Relaxed crystal structures

Ca2NiIrN2 (P42/mnm), relaxed in r2SCAN+rVV10:
{"group": "P4_2/mnm", "cell": {"a": 5.102, "c": 7.104}, "sites": [["Ca", "4d", 0, 0.5, 0.25], ["Ni", "2a", 0, 0, 0], ["Ir", "2b", 0, 0, 0.5], ["N", "4f", 0.2415, 0.2415, 0]]}

CaIrN (P42/mmc), relaxed in r2SCAN+rVV10:
{"group": "P4_2/mmc", "cell": {"a": 3.711, "c": 7.112}, "sites": [["Ca", "2e", 0, 0, 0.25], ["Ir", "2b", 0.5, 0.5, 0], ["N", "2c", 0, 0.5, 0]]}

CaIrN (P4/mmm), relaxed in r2SCAN+rVV10:
{"group": "P4/mmm", "cell": {"a": 3.611, "c": 3.723}, "sites": [["Ca", "1a", 0, 0, 0], ["Ir", "1d", 0.5, 0.5, 0.5], ["N", "1c", 0.5, 0.5, 0]]}

Ca2NiIrN2 (I4/mmm), relaxed in r2SCAN+rVV10:
{"group": "I4/mmm", "cell": {"a": 5.071, "c": 7.212}, "sites": [["Ca", "4d", 0, 0.5, 0.25], ["Ni", "2a", 0, 0, 0], ["Ir", "2b", 0, 0, 0.5], ["N", "4e", 0, 0, 0.2414]]}

Ca2NiN2 (I4/mmm), relaxed in r2SCAN+rVV10:
{"group": "I4/mmm", "cell": {"a": 3.543, "c": 12.055}, "sites": [["Ca", "4e", 0, 0, 0.3475], ["Ni", "2a", 0, 0, 0], ["N", "4e", 0, 0, 0.1446]]}

CaNiN (P4/mmm), relaxed in PBEsol:
{"group": "P4/mmm", "cell": {"a": 3.531, "c": 3.491}, "sites": [["Ca", "1a", 0, 0, 0], ["Ni", "1d", 0.5, 0.5, 0.5], ["N", "1c", 0.5, 0.5, 0]]}
